Computed properties of LuCdAlC2 (P-4m2)

This crystal was derived from ScCdInC2 (P-4m2; itself a randomly generated crystal) by replacing In by Al, then replacing Sc by Lu.

How was it computed?
VASP relaxed the cell in PBE, with PBE PAW potentials (C, Al, Cd, Lu_3), a 520 eV cutoff, Gaussian smearing of 0.1 eV. That geometry also served for r2SCAN (GPAW). A copy was also relaxed with the machine-learned potential MACE-MPA-0 and PBEsol (GPAW).

Computing times, on virtual CPUs of a shared server
Method | k-points | One run
PBE (VASP) | 10×10×7 | not given
PBEsol (GPAW) | 10×10×7 | 2.1 min on 2 CPUs
r2SCAN (GPAW) | 10×10×7 | 4 min on 4 CPUs
MACE-MPA-0 | n/a | under 1 s on 1 CPU
One run is the wall time to compute the 5-atom cell from scratch, at fixed geometry with those k-points, plus any analysis of its bands, orbitals and charges, which differs between methods.

A machine-learned potential finds that this structure, once disturbed, distorts and gains at least 142 meV per atom. The formation energy's elemental references include diamond-cubic C.

What does the calculation predict?
Band gap (eV): PBE gives 0.59, r2SCAN gives 0.88, PBEsol gives 0.68
Formation energy (eV/atom): PBE gives 0.425, MACE-MPA-0 gives 0.488
Volume per atom (Å³): PBE gives 16.26, MACE-MPA-0 gives 16.06, PBEsol gives 15.69
Harmonic-mean electron mass (m_e): PBE gives 0.206, PBEsol gives 0.228
Harmonic-mean hole mass (m_e): PBE gives 0.64, PBEsol gives 0.61

In PBE the gap is indirect; the valence edge is mainly C p.

What is known of its stability?
At 0 K, MACE-MPA-0 finds it unstable against strain. In PBE it is unstable against its elements.

Where are the atoms?
The crystal is tetragonal (P-4m2). Its primitive cell in extended XYZ format, in Å:
5
Lattice="3.7681 0 0 0 3.7681 0 0 0 5.7265" pbc="T T T"
C 0 1.884 1.529
C 1.884 0 4.198
Lu 0 0 0
Cd 0 0 2.863
Al 1.884 1.884 2.863